Relaxed structures from a DFT study of these cases:
- a 2-atom Bi cluster on Ti(0001)
- a single Bi adatom on Ti(0001)
- a 3-atom Bi cluster on Ti(0001)
- a 4-atom Bi cluster on Ti(0001)
- a 5-atom Bi cluster on Ti(0001)
- a 6-atom Bi cluster on Ti(0001)

They can include metastable forms and reference structures, such as a clean host or a free molecule. Learned potentials proposed many of the starting structures, and made any amorphous part.

A slab (Bi4Ti64, net moment 11.8 μB), relaxed in PBEsol with the first 32 atoms held:
68
Lattice="11.6044 0 0 5.8022 10.0497 0 0 0 25.1666" pbc="T T F"
Ti 0 0 1.982
Ti 2.901 0 1.982
Ti 5.802 0 1.982
Ti 8.703 0 1.982
Ti 1.45 2.512 1.982
Ti 4.352 2.512 1.982
Ti 7.253 2.512 1.982
Ti 10.154 2.512 1.982
Ti 2.901 5.025 1.982
Ti 5.802 5.025 1.982
Ti 8.703 5.025 1.982
Ti 11.604 5.025 1.982
Ti 4.352 7.537 1.982
Ti 7.253 7.537 1.982
Ti 10.154 7.537 1.982
Ti 13.055 7.537 1.982
Ti 2.901 1.675 4.273
Ti 5.802 1.675 4.273
Ti 8.703 1.675 4.273
Ti 11.604 1.675 4.273
Ti 4.352 4.187 4.273
Ti 7.253 4.187 4.273
Ti 10.154 4.187 4.273
Ti 13.055 4.187 4.273
Ti 5.802 6.7 4.273
Ti 8.703 6.7 4.273
Ti 11.604 6.7 4.273
Ti 14.506 6.7 4.273
Ti 7.253 9.212 4.273
Ti 10.154 9.212 4.273
Ti 13.055 9.212 4.273
Ti 15.956 9.212 4.273
Ti 5.659 5.106 6.548
Ti 8.74 10.031 6.518
Ti 7.287 2.299 6.625
Ti 4.544 2.577 6.61
Ti 2.889 4.826 6.605
Ti 8.906 5.111 6.628
Ti 7.296 7.342 6.609
Ti 4.521 7.639 6.612
Ti 12.914 7.62 6.559
Ti 5.687 0.05 6.74
Ti 11.506 0.099 6.67
Ti 10.097 2.543 6.742
Ti 12.915 2.547 6.674
Ti 11.735 5.054 6.712
Ti 10.055 7.62 6.739
Ti 14.544 9.921 6.719
Ti 7.293 4.168 8.462
Ti 14.439 6.731 8.486
Ti 2.936 1.695 8.587
Ti 7.258 9.175 8.586
Ti 11.556 6.727 8.818
Ti 13.004 9.235 8.824
Ti 8.724 1.585 8.868
Ti 4.406 4.225 8.9
Ti 10.247 4.213 8.862
Ti 5.82 6.621 8.904
Ti 11.647 1.64 8.959
Ti 5.753 1.782 9.048
Ti 13.173 4.197 9.029
Ti 16.006 9.092 9.027
Ti 10.016 9.3 8.961
Ti 8.6 6.701 9.052
Bi 3.461 2.548 11.125
Bi 6.558 4.534 11.071
Bi 3.65 6.305 11.067
Bi 6.74 8.315 11.122

A slab (Bi4Ti64, net moment 9.2 μB), relaxed in r2SCAN+rVV10 with the first 32 atoms held:
68
Lattice="11.712 0 0 5.856 10.1429 0 0 0 25.4" pbc="T T F"
Ti 0 0 2
Ti 2.928 0 2
Ti 5.856 0 2
Ti 8.784 0 2
Ti 1.464 2.535 2
Ti 4.392 2.535 2
Ti 7.32 2.535 2
Ti 10.248 2.535 2
Ti 2.928 5.072 2
Ti 5.856 5.072 2
Ti 8.784 5.072 2
Ti 11.712 5.072 2
Ti 4.392 7.607 2
Ti 7.32 7.607 2
Ti 10.248 7.607 2
Ti 13.176 7.607 2
Ti 2.928 1.691 4.313
Ti 5.856 1.691 4.313
Ti 8.784 1.691 4.313
Ti 11.712 1.691 4.313
Ti 4.392 4.226 4.313
Ti 7.32 4.226 4.313
Ti 10.248 4.226 4.313
Ti 13.176 4.226 4.313
Ti 5.856 6.762 4.313
Ti 8.784 6.762 4.313
Ti 11.712 6.762 4.313
Ti 14.64 6.762 4.313
Ti 7.32 9.297 4.313
Ti 10.248 9.297 4.313
Ti 13.176 9.297 4.313
Ti 16.104 9.297 4.313
Ti 10.284 2.599 6.607
Ti 2.778 0.065 6.665
Ti 6.061 0.102 6.695
Ti 4.389 2.328 6.652
Ti 7.114 2.69 6.698
Ti 14.499 5.149 6.693
Ti 5.999 5.21 6.683
Ti 10.275 7.468 6.67
Ti 14.681 10.024 6.684
Ti 1.589 2.618 6.766
Ti 8.787 4.978 6.829
Ti 4.393 7.544 6.822
Ti 7.399 7.703 6.845
Ti 13.118 7.675 6.835
Ti 5.834 10.079 6.782
Ti 11.718 4.985 6.879
Ti 8.679 1.732 8.578
Ti 4.425 4.219 8.561
Ti 10.293 9.311 8.589
Ti 11.651 1.726 8.85
Ti 2.998 1.707 9.042
Ti 11.736 6.745 9.018
Ti 14.646 6.736 9.016
Ti 5.9 6.816 9.015
Ti 8.835 6.757 8.995
Ti 10.191 4.112 9.084
Ti 7.244 4.211 9.107
Ti 16.088 9.342 9.051
Ti 13.174 9.411 9.094
Ti 5.79 1.728 9.211
Ti 13.251 4.112 9.199
Ti 7.399 9.431 9.152
Bi 9.349 1.65 11.154
Bi 4.14 3.744 11.186
Bi 9.957 9.874 11.205
Bi 1.16 1.624 11.357

A slab (Bi4Ti64, net moment 10 μB), relaxed in RPBE with the first 32 atoms held:
68
Lattice="11.8676 0 0 5.9338 10.2777 0 0 0 25.7376" pbc="T T F"
Ti 0 0 2.027
Ti 2.967 0 2.027
Ti 5.934 0 2.027
Ti 8.9 0 2.027
Ti 1.483 2.569 2.027
Ti 4.451 2.569 2.027
Ti 7.418 2.569 2.027
Ti 10.384 2.569 2.027
Ti 2.967 5.139 2.027
Ti 5.934 5.139 2.027
Ti 8.9 5.139 2.027
Ti 11.867 5.139 2.027
Ti 4.451 7.708 2.027
Ti 7.418 7.708 2.027
Ti 10.384 7.708 2.027
Ti 13.351 7.708 2.027
Ti 2.967 1.713 4.37
Ti 5.934 1.713 4.37
Ti 8.9 1.713 4.37
Ti 11.867 1.713 4.37
Ti 4.451 4.282 4.37
Ti 7.418 4.282 4.37
Ti 10.384 4.282 4.37
Ti 13.351 4.282 4.37
Ti 5.934 6.852 4.37
Ti 8.9 6.852 4.37
Ti 11.867 6.852 4.37
Ti 14.835 6.852 4.37
Ti 7.418 9.421 4.37
Ti 10.384 9.421 4.37
Ti 13.351 9.421 4.37
Ti 16.318 9.421 4.37
Ti 2.82 0.059 6.75
Ti 4.44 2.378 6.733
Ti 10.395 2.617 6.697
Ti 6.079 5.285 6.745
Ti 10.416 7.565 6.742
Ti 6.13 0.102 6.784
Ti 1.583 2.648 6.806
Ti 7.212 2.718 6.774
Ti 14.688 5.212 6.784
Ti 14.872 10.161 6.762
Ti 8.916 5.042 6.867
Ti 11.859 5.035 6.915
Ti 4.445 7.66 6.869
Ti 7.504 7.805 6.881
Ti 13.296 7.77 6.875
Ti 5.917 10.191 6.857
Ti 8.761 1.742 8.731
Ti 4.51 4.288 8.687
Ti 10.416 9.406 8.714
Ti 11.817 1.753 8.926
Ti 8.95 6.842 9.045
Ti 3.003 1.72 9.089
Ti 10.335 4.145 9.144
Ti 7.338 4.301 9.137
Ti 11.887 6.806 9.053
Ti 14.83 6.842 9.077
Ti 5.985 6.928 9.055
Ti 13.362 9.499 9.134
Ti 16.295 9.465 9.119
Ti 5.831 1.744 9.233
Ti 13.409 4.19 9.225
Ti 7.482 9.527 9.218
Bi 9.62 1.653 11.309
Bi 4.101 3.684 11.33
Bi 9.99 10.067 11.349
Bi 1.197 1.693 11.504

A slab (Bi5Ti64, net moment 10.2 μB), relaxed in PBEsol with the first 32 atoms held:
69
Lattice="11.6044 0 0 5.8022 10.0497 0 0 0 25.1666" pbc="T T F"
Ti 0 0 1.982
Ti 2.901 0 1.982
Ti 5.802 0 1.982
Ti 8.703 0 1.982
Ti 1.45 2.512 1.982
Ti 4.352 2.512 1.982
Ti 7.253 2.512 1.982
Ti 10.154 2.512 1.982
Ti 2.901 5.025 1.982
Ti 5.802 5.025 1.982
Ti 8.703 5.025 1.982
Ti 11.604 5.025 1.982
Ti 4.352 7.537 1.982
Ti 7.253 7.537 1.982
Ti 10.154 7.537 1.982
Ti 13.055 7.537 1.982
Ti 2.901 1.675 4.273
Ti 5.802 1.675 4.273
Ti 8.703 1.675 4.273
Ti 11.604 1.675 4.273
Ti 4.352 4.187 4.273
Ti 7.253 4.187 4.273
Ti 10.154 4.187 4.273
Ti 13.055 4.187 4.273
Ti 5.802 6.7 4.273
Ti 8.703 6.7 4.273
Ti 11.604 6.7 4.273
Ti 14.506 6.7 4.273
Ti 7.253 9.212 4.273
Ti 10.154 9.212 4.273
Ti 13.055 9.212 4.273
Ti 15.956 9.212 4.273
Ti 2.967 4.949 6.543
Ti 7.263 7.455 6.522
Ti 3.047 0.029 6.602
Ti 11.393 0.151 6.573
Ti 7.114 2.616 6.599
Ti 10.27 2.606 6.562
Ti 8.681 4.951 6.613
Ti 12.912 7.518 6.634
Ti 4.573 7.632 6.575
Ti 14.452 9.786 6.572
Ti 5.909 0.07 6.724
Ti 1.455 2.341 6.698
Ti 11.583 5.09 6.671
Ti 10.202 7.533 6.715
Ti 4.303 2.528 6.759
Ti 5.764 5.123 6.77
Ti 8.669 1.56 8.431
Ti 14.639 6.755 8.507
Ti 7.117 9.319 8.462
Ti 13.14 4.189 8.729
Ti 8.638 6.745 8.743
Ti 5.876 1.698 8.902
Ti 7.308 4.222 8.949
Ti 10.09 4.197 8.853
Ti 4.316 4.275 8.917
Ti 13.052 9.056 8.937
Ti 10.163 9.212 8.872
Ti 15.921 9.242 8.924
Ti 2.828 1.582 8.95
Ti 11.453 1.748 8.982
Ti 5.912 6.884 8.984
Ti 11.602 6.592 9.056
Bi 8.678 2.311 11.024
Bi 14.073 6.066 11.049
Bi 7.843 8.805 10.998
Bi 11.848 3.791 11.244
Bi 9.094 5.628 11.267

A slab (Bi5Ti64, net moment 10.5 μB), relaxed in PBEsol with the first 32 atoms held:
69
Lattice="11.6044 0 0 5.8022 10.0497 0 0 0 25.1666" pbc="T T F"
Ti 0 0 1.982
Ti 2.901 0 1.982
Ti 5.802 0 1.982
Ti 8.703 0 1.982
Ti 1.45 2.512 1.982
Ti 4.352 2.512 1.982
Ti 7.253 2.512 1.982
Ti 10.154 2.512 1.982
Ti 2.901 5.025 1.982
Ti 5.802 5.025 1.982
Ti 8.703 5.025 1.982
Ti 11.604 5.025 1.982
Ti 4.352 7.537 1.982
Ti 7.253 7.537 1.982
Ti 10.154 7.537 1.982
Ti 13.055 7.537 1.982
Ti 2.901 1.675 4.273
Ti 5.802 1.675 4.273
Ti 8.703 1.675 4.273
Ti 11.604 1.675 4.273
Ti 4.352 4.187 4.273
Ti 7.253 4.187 4.273
Ti 10.154 4.187 4.273
Ti 13.055 4.187 4.273
Ti 5.802 6.7 4.273
Ti 8.703 6.7 4.273
Ti 11.604 6.7 4.273
Ti 14.506 6.7 4.273
Ti 7.253 9.212 4.273
Ti 10.154 9.212 4.273
Ti 13.055 9.212 4.273
Ti 15.956 9.212 4.273
Ti 7.217 2.404 6.519
Ti 10.036 7.615 6.544
Ti 17.332 10.038 6.534
Ti 1.573 2.485 6.623
Ti 9.908 2.586 6.614
Ti 11.615 4.756 6.612
Ti 5.66 5.095 6.638
Ti 8.854 5.13 6.589
Ti 13.236 7.611 6.584
Ti 11.628 9.885 6.614
Ti 2.998 0.105 6.665
Ti 4.301 2.596 6.701
Ti 14.416 5.08 6.748
Ti 7.27 7.408 6.656
Ti 4.451 7.59 6.74
Ti 8.704 0.07 6.774
Ti 11.67 6.627 8.418
Ti 11.471 1.803 8.541
Ti 7.269 4.16 8.512
Ti 5.782 1.618 8.684
Ti 7.179 9.264 8.68
Ti 13.04 4.071 8.912
Ti 4.394 4.214 8.929
Ti 8.834 6.701 8.923
Ti 14.535 6.755 8.879
Ti 10.138 9.163 8.894
Ti 16.011 9.317 8.907
Ti 2.909 1.623 9.026
Ti 8.561 1.803 8.979
Ti 10.062 4.239 9.027
Ti 5.933 6.72 8.992
Ti 12.945 9.182 8.975
Bi 12.047 0.983 11.042
Bi 11.321 7.213 11.031
Bi 7.648 5.003 11.073
Bi 5.39 0.604 11.192
Bi 8.201 8.453 11.236

A slab (Bi5Ti64, net moment 12 μB), relaxed in r2SCAN+rVV10 with the first 32 atoms held:
69
Lattice="11.712 0 0 5.856 10.1429 0 0 0 25.4" pbc="T T F"
Ti 0 0 2
Ti 2.928 0 2
Ti 5.856 0 2
Ti 8.784 0 2
Ti 1.464 2.535 2
Ti 4.392 2.535 2
Ti 7.32 2.535 2
Ti 10.248 2.535 2
Ti 2.928 5.072 2
Ti 5.856 5.072 2
Ti 8.784 5.072 2
Ti 11.712 5.072 2
Ti 4.392 7.607 2
Ti 7.32 7.607 2
Ti 10.248 7.607 2
Ti 13.176 7.607 2
Ti 2.928 1.691 4.313
Ti 5.856 1.691 4.313
Ti 8.784 1.691 4.313
Ti 11.712 1.691 4.313
Ti 4.392 4.226 4.313
Ti 7.32 4.226 4.313
Ti 10.248 4.226 4.313
Ti 13.176 4.226 4.313
Ti 5.856 6.762 4.313
Ti 8.784 6.762 4.313
Ti 11.712 6.762 4.313
Ti 14.64 6.762 4.313
Ti 7.32 9.297 4.313
Ti 10.248 9.297 4.313
Ti 13.176 9.297 4.313
Ti 16.104 9.297 4.313
Ti 10.385 2.635 6.639
Ti 2.979 4.972 6.611
Ti 7.342 7.502 6.594
Ti 3.057 0.056 6.667
Ti 11.49 0.151 6.672
Ti 7.173 2.631 6.675
Ti 13.021 7.617 6.702
Ti 4.622 7.718 6.662
Ti 14.596 9.873 6.666
Ti 5.955 0.062 6.84
Ti 1.455 2.388 6.798
Ti 8.786 4.971 6.754
Ti 11.702 5.147 6.777
Ti 10.254 7.62 6.814
Ti 4.346 2.549 6.879
Ti 5.83 5.169 6.895
Ti 8.77 1.605 8.498
Ti 14.743 6.791 8.545
Ti 7.242 9.354 8.525
Ti 13.24 4.248 8.873
Ti 8.696 6.801 8.895
Ti 10.216 4.166 9.01
Ti 10.221 9.306 9.025
Ti 2.808 1.62 9.111
Ti 5.916 1.687 9.057
Ti 7.388 4.23 9.129
Ti 4.382 4.315 9.074
Ti 13.184 9.159 9.1
Ti 11.614 1.724 9.198
Ti 11.664 6.632 9.236
Ti 5.899 6.938 9.153
Ti 16.085 9.338 9.164
Bi 8.921 2.014 11.138
Bi 7.566 9.045 11.143
Bi 14.27 6.368 11.152
Bi 11.998 3.853 11.39
Bi 9.258 5.722 11.377

A slab (Bi5Ti64, net moment 13 μB), relaxed in RPBE with the first 32 atoms held:
69
Lattice="11.8676 0 0 5.9338 10.2777 0 0 0 25.7376" pbc="T T F"
Ti 0 0 2.027
Ti 2.967 0 2.027
Ti 5.934 0 2.027
Ti 8.9 0 2.027
Ti 1.483 2.569 2.027
Ti 4.451 2.569 2.027
Ti 7.418 2.569 2.027
Ti 10.384 2.569 2.027
Ti 2.967 5.139 2.027
Ti 5.934 5.139 2.027
Ti 8.9 5.139 2.027
Ti 11.867 5.139 2.027
Ti 4.451 7.708 2.027
Ti 7.418 7.708 2.027
Ti 10.384 7.708 2.027
Ti 13.351 7.708 2.027
Ti 2.967 1.713 4.37
Ti 5.934 1.713 4.37
Ti 8.9 1.713 4.37
Ti 11.867 1.713 4.37
Ti 4.451 4.282 4.37
Ti 7.418 4.282 4.37
Ti 10.384 4.282 4.37
Ti 13.351 4.282 4.37
Ti 5.934 6.852 4.37
Ti 8.9 6.852 4.37
Ti 11.867 6.852 4.37
Ti 14.835 6.852 4.37
Ti 7.418 9.421 4.37
Ti 10.384 9.421 4.37
Ti 13.351 9.421 4.37
Ti 16.318 9.421 4.37
Ti 10.503 2.663 6.726
Ti 3.024 5.075 6.706
Ti 7.429 7.632 6.692
Ti 14.792 10.03 6.746
Ti 3.102 0.042 6.758
Ti 11.667 0.144 6.761
Ti 7.281 2.669 6.755
Ti 8.886 5.062 6.791
Ti 11.845 5.208 6.836
Ti 13.217 7.695 6.801
Ti 4.658 7.798 6.761
Ti 6.02 0.062 6.882
Ti 1.48 2.42 6.855
Ti 4.402 2.592 6.918
Ti 5.91 5.231 6.934
Ti 10.428 7.713 6.878
Ti 8.88 1.622 8.651
Ti 14.947 6.891 8.745
Ti 7.331 9.506 8.697
Ti 13.422 4.292 8.948
Ti 8.844 6.879 8.971
Ti 5.987 1.734 9.101
Ti 10.333 4.276 9.079
Ti 4.425 4.369 9.115
Ti 13.341 9.297 9.124
Ti 10.374 9.424 9.089
Ti 16.289 9.449 9.127
Ti 2.888 1.643 9.152
Ti 11.742 1.779 9.194
Ti 7.478 4.294 9.161
Ti 6.038 7.011 9.176
Ti 11.867 6.741 9.269
Bi 8.915 2.276 11.301
Bi 14.441 6.17 11.337
Bi 7.875 8.965 11.299
Bi 12.152 3.841 11.517
Bi 9.287 5.728 11.532

A slab (Bi6Ti64, net moment 10 μB), relaxed in PBEsol with the first 32 atoms held:
70
Lattice="11.6044 0 0 5.8022 10.0497 0 0 0 25.1666" pbc="T T F"
Ti 0 0 1.982
Ti 2.901 0 1.982
Ti 5.802 0 1.982
Ti 8.703 0 1.982
Ti 1.45 2.512 1.982
Ti 4.352 2.512 1.982
Ti 7.253 2.512 1.982
Ti 10.154 2.512 1.982
Ti 2.901 5.025 1.982
Ti 5.802 5.025 1.982
Ti 8.703 5.025 1.982
Ti 11.604 5.025 1.982
Ti 4.352 7.537 1.982
Ti 7.253 7.537 1.982
Ti 10.154 7.537 1.982
Ti 13.055 7.537 1.982
Ti 2.901 1.675 4.273
Ti 5.802 1.675 4.273
Ti 8.703 1.675 4.273
Ti 11.604 1.675 4.273
Ti 4.352 4.187 4.273
Ti 7.253 4.187 4.273
Ti 10.154 4.187 4.273
Ti 13.055 4.187 4.273
Ti 5.802 6.7 4.273
Ti 8.703 6.7 4.273
Ti 11.604 6.7 4.273
Ti 14.506 6.7 4.273
Ti 7.253 9.212 4.273
Ti 10.154 9.212 4.273
Ti 13.055 9.212 4.273
Ti 15.956 9.212 4.273
Ti 8.705 -0.001 6.526
Ti 2.902 0.023 6.555
Ti 5.799 0.056 6.621
Ti 11.606 0.055 6.623
Ti 7.203 2.484 6.623
Ti 10.203 2.485 6.622
Ti 5.783 5.013 6.556
Ti 11.625 5.013 6.555
Ti 13.103 7.505 6.621
Ti 15.908 7.508 6.623
Ti 4.4 2.486 6.731
Ti 13.007 2.484 6.731
Ti 8.704 5.082 6.706
Ti 14.508 5.078 6.731
Ti 7.304 7.508 6.706
Ti 10.104 7.508 6.706
Ti 8.703 1.656 8.728
Ti 13.07 9.22 8.723
Ti 15.942 9.221 8.731
Ti 2.902 1.615 8.836
Ti 4.404 4.216 8.839
Ti 7.182 4.153 8.777
Ti 10.226 4.155 8.777
Ti 13.004 4.217 8.837
Ti 5.738 6.653 8.777
Ti 11.668 6.654 8.777
Ti 7.262 9.29 8.777
Ti 10.146 9.289 8.777
Ti 5.892 1.621 9.057
Ti 11.515 1.623 9.057
Ti 8.701 6.698 9.105
Ti 14.505 6.803 9.057
Bi 8.707 3.148 11.141
Bi 5.638 8.47 11.142
Bi 11.786 8.48 11.139
Bi 6.001 5.136 11.197
Bi 11.411 5.136 11.196
Bi 8.706 9.83 11.196

A slab (Bi6Ti64, net moment 10.3 μB), relaxed in PBEsol with the first 32 atoms held:
70
Lattice="11.6044 0 0 5.8022 10.0497 0 0 0 25.1666" pbc="T T F"
Ti 0 0 1.982
Ti 2.901 0 1.982
Ti 5.802 0 1.982
Ti 8.703 0 1.982
Ti 1.45 2.512 1.982
Ti 4.352 2.512 1.982
Ti 7.253 2.512 1.982
Ti 10.154 2.512 1.982
Ti 2.901 5.025 1.982
Ti 5.802 5.025 1.982
Ti 8.703 5.025 1.982
Ti 11.604 5.025 1.982
Ti 4.352 7.537 1.982
Ti 7.253 7.537 1.982
Ti 10.154 7.537 1.982
Ti 13.055 7.537 1.982
Ti 2.901 1.675 4.273
Ti 5.802 1.675 4.273
Ti 8.703 1.675 4.273
Ti 11.604 1.675 4.273
Ti 4.352 4.187 4.273
Ti 7.253 4.187 4.273
Ti 10.154 4.187 4.273
Ti 13.055 4.187 4.273
Ti 5.802 6.7 4.273
Ti 8.703 6.7 4.273
Ti 11.604 6.7 4.273
Ti 14.506 6.7 4.273
Ti 7.253 9.212 4.273
Ti 10.154 9.212 4.273
Ti 13.055 9.212 4.273
Ti 15.956 9.212 4.273
Ti 7.167 2.577 6.528
Ti 10.216 2.566 6.542
Ti 4.404 7.574 6.544
Ti 5.931 0.079 6.64
Ti 13.041 2.53 6.568
Ti 8.706 4.95 6.649
Ti 10.157 7.469 6.568
Ti 12.893 7.594 6.636
Ti 14.523 9.863 6.61
Ti 2.835 0.014 6.686
Ti 4.375 2.532 6.66
Ti 2.885 4.904 6.686
Ti 5.734 5.042 6.666
Ti 11.579 5.022 6.739
Ti 7.292 7.588 6.677
Ti 5.804 9.981 6.761
Ti 8.655 1.633 8.516
Ti 14.487 6.761 8.604
Ti 10.263 9.172 8.714
Ti 5.821 1.709 8.833
Ti 11.56 1.723 8.777
Ti 2.864 1.772 8.795
Ti 7.209 4.159 8.833
Ti 8.761 6.633 8.802
Ti 5.757 6.775 8.783
Ti 13.015 4.105 8.913
Ti 11.571 6.715 8.885
Ti 15.898 9.153 8.949
Ti 10.06 4.049 8.993
Ti 4.393 4.22 9.028
Ti 13.06 9.238 9.027
Ti 7.359 9.194 9.082
Bi 9.525 1.62 11.067
Bi 15.547 6.968 11.115
Bi 4.346 0.867 11.164
Bi 1.308 2.045 11.229
Bi 7.146 5.9 11.166
Bi 9.983 7.701 11.187

A slab (Bi6Ti64, net moment 11.8 μB), relaxed in PBEsol with the first 32 atoms held:
70
Lattice="11.6044 0 0 5.8022 10.0497 0 0 0 25.1666" pbc="T T F"
Ti 0 0 1.982
Ti 2.901 0 1.982
Ti 5.802 0 1.982
Ti 8.703 0 1.982
Ti 1.45 2.512 1.982
Ti 4.352 2.512 1.982
Ti 7.253 2.512 1.982
Ti 10.154 2.512 1.982
Ti 2.901 5.025 1.982
Ti 5.802 5.025 1.982
Ti 8.703 5.025 1.982
Ti 11.604 5.025 1.982
Ti 4.352 7.537 1.982
Ti 7.253 7.537 1.982
Ti 10.154 7.537 1.982
Ti 13.055 7.537 1.982
Ti 2.901 1.675 4.273
Ti 5.802 1.675 4.273
Ti 8.703 1.675 4.273
Ti 11.604 1.675 4.273
Ti 4.352 4.187 4.273
Ti 7.253 4.187 4.273
Ti 10.154 4.187 4.273
Ti 13.055 4.187 4.273
Ti 5.802 6.7 4.273
Ti 8.703 6.7 4.273
Ti 11.604 6.7 4.273
Ti 14.506 6.7 4.273
Ti 7.253 9.212 4.273
Ti 10.154 9.212 4.273
Ti 13.055 9.212 4.273
Ti 15.956 9.212 4.273
Ti 4.356 2.312 6.61
Ti 1.603 2.598 6.602
Ti 9.978 2.61 6.611
Ti 11.604 4.85 6.602
Ti 5.979 5.069 6.558
Ti 14.356 5.114 6.601
Ti 7.254 7.539 6.649
Ti 13.228 7.641 6.611
Ti 10.032 7.669 6.559
Ti 5.752 9.878 6.559
Ti 2.724 0.089 6.706
Ti 8.729 0.076 6.717
Ti 7.173 2.498 6.717
Ti 8.871 5.135 6.706
Ti 4.365 7.339 6.706
Ti 11.66 9.99 6.718
Ti 4.441 4.194 8.448
Ti 11.565 1.596 8.451
Ti 11.555 6.772 8.451
Ti 7.396 4.204 8.797
Ti 15.899 9.081 8.797
Ti 10.07 9.327 8.797
Ti 5.751 1.679 8.9
Ti 8.73 1.716 8.897
Ti 5.84 6.629 8.872
Ti 8.747 6.767 8.87
Ti 7.172 9.217 8.873
Ti 13.077 9.163 8.9
Ti 2.833 1.795 9.014
Ti 10.293 4.186 9.015
Ti 14.438 6.579 9.014
Ti 13.058 4.187 9.061
Bi 11.957 2.261 11.001
Bi 3.677 4.19 10.999
Bi 11.945 6.107 11.001
Bi 12.202 2.726 14.084
Bi 3.153 4.171 14.083
Bi 12.229 5.661 14.084

A slab (Bi6Ti64, net moment 12.8 μB), relaxed in r2SCAN+rVV10 with the first 32 atoms held:
70
Lattice="11.712 0 0 5.856 10.1429 0 0 0 25.4" pbc="T T F"
Ti 0 0 2
Ti 2.928 0 2
Ti 5.856 0 2
Ti 8.784 0 2
Ti 1.464 2.535 2
Ti 4.392 2.535 2
Ti 7.32 2.535 2
Ti 10.248 2.535 2
Ti 2.928 5.072 2
Ti 5.856 5.072 2
Ti 8.784 5.072 2
Ti 11.712 5.072 2
Ti 4.392 7.607 2
Ti 7.32 7.607 2
Ti 10.248 7.607 2
Ti 13.176 7.607 2
Ti 2.928 1.691 4.313
Ti 5.856 1.691 4.313
Ti 8.784 1.691 4.313
Ti 11.712 1.691 4.313
Ti 4.392 4.226 4.313
Ti 7.32 4.226 4.313
Ti 10.248 4.226 4.313
Ti 13.176 4.226 4.313
Ti 5.856 6.762 4.313
Ti 8.784 6.762 4.313
Ti 11.712 6.762 4.313
Ti 14.64 6.762 4.313
Ti 7.32 9.297 4.313
Ti 10.248 9.297 4.313
Ti 13.176 9.297 4.313
Ti 16.104 9.297 4.313
Ti 2.928 0.028 6.668
Ti 5.862 0.038 6.735
Ti 8.785 0 6.658
Ti 11.705 0.038 6.736
Ti 7.29 2.51 6.736
Ti 10.278 2.511 6.736
Ti 5.831 5.057 6.667
Ti 11.736 5.057 6.667
Ti 13.212 7.593 6.735
Ti 16.066 7.595 6.736
Ti 4.424 2.518 6.822
Ti 13.145 2.517 6.82
Ti 8.784 5.135 6.787
Ti 14.641 5.108 6.821
Ti 7.375 7.575 6.786
Ti 10.193 7.575 6.788
Ti 8.784 1.665 8.873
Ti 7.269 4.214 8.892
Ti 10.299 4.216 8.893
Ti 5.82 6.724 8.892
Ti 11.749 6.724 8.893
Ti 7.336 9.347 8.893
Ti 10.233 9.349 8.892
Ti 13.197 9.31 8.87
Ti 16.082 9.31 8.874
Ti 2.928 1.643 8.964
Ti 4.433 4.25 8.966
Ti 13.135 4.25 8.964
Ti 5.91 1.658 9.157
Ti 11.659 1.659 9.156
Ti 14.639 6.824 9.157
Ti 8.783 6.761 9.347
Bi 8.783 3.224 11.275
Bi 6.057 5.187 11.327
Bi 11.518 5.184 11.326
Bi 5.721 8.529 11.275
Bi 11.852 8.533 11.273
Bi 8.785 9.914 11.327

A slab (Bi6Ti64, net moment 15.7 μB), relaxed in RPBE with the first 32 atoms held:
70
Lattice="11.8676 0 0 5.9338 10.2777 0 0 0 25.7376" pbc="T T F"
Ti 0 0 2.027
Ti 2.967 0 2.027
Ti 5.934 0 2.027
Ti 8.9 0 2.027
Ti 1.483 2.569 2.027
Ti 4.451 2.569 2.027
Ti 7.418 2.569 2.027
Ti 10.384 2.569 2.027
Ti 2.967 5.139 2.027
Ti 5.934 5.139 2.027
Ti 8.9 5.139 2.027
Ti 11.867 5.139 2.027
Ti 4.451 7.708 2.027
Ti 7.418 7.708 2.027
Ti 10.384 7.708 2.027
Ti 13.351 7.708 2.027
Ti 2.967 1.713 4.37
Ti 5.934 1.713 4.37
Ti 8.9 1.713 4.37
Ti 11.867 1.713 4.37
Ti 4.451 4.282 4.37
Ti 7.418 4.282 4.37
Ti 10.384 4.282 4.37
Ti 13.351 4.282 4.37
Ti 5.934 6.852 4.37
Ti 8.9 6.852 4.37
Ti 11.867 6.852 4.37
Ti 14.835 6.852 4.37
Ti 7.418 9.421 4.37
Ti 10.384 9.421 4.37
Ti 13.351 9.421 4.37
Ti 16.318 9.421 4.37
Ti 2.968 0.022 6.731
Ti 8.902 0 6.704
Ti 5.915 5.128 6.731
Ti 11.887 5.129 6.731
Ti 5.928 0.052 6.785
Ti 11.874 0.051 6.785
Ti 7.37 2.548 6.784
Ti 10.432 2.549 6.785
Ti 13.393 7.676 6.785
Ti 16.277 7.678 6.785
Ti 4.494 2.546 6.891
Ti 13.309 2.545 6.891
Ti 8.902 5.189 6.873
Ti 14.837 5.188 6.891
Ti 7.462 7.684 6.874
Ti 10.342 7.684 6.875
Ti 8.901 1.705 8.927
Ti 13.358 9.425 8.926
Ti 16.311 9.426 8.928
Ti 2.968 1.654 9.042
Ti 7.347 4.25 8.996
Ti 4.503 4.312 9.044
Ti 10.456 4.251 8.997
Ti 13.301 4.313 9.042
Ti 5.872 6.807 8.997
Ti 11.932 6.807 8.999
Ti 7.426 9.499 8.998
Ti 10.378 9.5 8.998
Ti 6.023 1.661 9.235
Ti 11.779 1.663 9.235
Ti 14.835 6.954 9.234
Ti 8.901 6.851 9.294
Bi 8.902 3.184 11.406
Bi 5.726 8.685 11.406
Bi 12.082 8.69 11.406
Bi 6.152 5.265 11.459
Bi 11.659 5.26 11.459
Bi 8.901 10.035 11.459
